Relaxed structures: Mg2Al2S3Te2

In Mg2Al2S3Te2, every Al atom was replaced by Ga or In. Each began in the structure of Mg2Al2S3Te2, and the atoms and the lattice relaxed within its symmetry.

Mg2Ga2S3Te2 (P-3m1), relaxed in rev-vdW-DF2 (VASP) (doubtful: two programs disagree under rev-vdW-DF2):
{"group": "P-3m1", "cell": {"a": 3.957, "c": 15.984}, "sites": [["Ga", "2d", "1/3", "2/3", 0.6924], ["Mg", "2d", "1/3", "2/3", 0.0924], ["S", "1a", 0, 0, 0], ["S", "2d", "1/3", "2/3", 0.8307], ["Te", "2d", "1/3", "2/3", 0.3905]]}

Mg2Ga2S3Te2 (P-3m1), relaxed in r2SCAN+D3(BJ) (VASP) (doubtful: two programs disagree under rev-vdW-DF2):
{"group": "P-3m1", "cell": {"a": 3.928, "c": 15.975}, "sites": [["Ga", "2d", "1/3", "2/3", 0.6939], ["Mg", "2d", "1/3", "2/3", 0.0918], ["S", "1a", 0, 0, 0], ["S", "2d", "1/3", "2/3", 0.8308], ["Te", "2d", "1/3", "2/3", 0.3875]]}

Mg2Ga2S3Te2 (P-3m1), held on the lattice of Mg2Al2S3Te2, relaxed in HSE06+D3 (VASP):
{"group": "P-3m1", "cell": {"a": 3.928, "c": 16.123}, "sites": [["Ga", "2d", "1/3", "2/3", 0.6966], ["Mg", "2d", "1/3", "2/3", 0.091], ["S", "1a", 0, 0, 0], ["S", "2d", "1/3", "2/3", 0.8323], ["Te", "2d", "1/3", "2/3", 0.3841]]}

Mg2Ga2S3Te2 (P-3m1), held on the lattice of Mg2Al2S3Te2, relaxed in rev-vdW-DF2 (VASP):
{"group": "P-3m1", "cell": {"a": 3.95, "c": 16.025}, "sites": [["Ga", "2d", "1/3", "2/3", 0.6928], ["Mg", "2d", "1/3", "2/3", 0.0923], ["S", "1a", 0, 0, 0], ["S", "2d", "1/3", "2/3", 0.8308], ["Te", "2d", "1/3", "2/3", 0.3901]]}

Mg2Ga2S3Te2 (P-3m1), held on the lattice of Mg2Al2S3Te2, relaxed in r2SCAN+D3(BJ) (VASP):
{"group": "P-3m1", "cell": {"a": 3.926, "c": 16.024}, "sites": [["Ga", "2d", "1/3", "2/3", 0.6945], ["Mg", "2d", "1/3", "2/3", 0.0916], ["S", "1a", 0, 0, 0], ["S", "2d", "1/3", "2/3", 0.8311], ["Te", "2d", "1/3", "2/3", 0.3867]]}
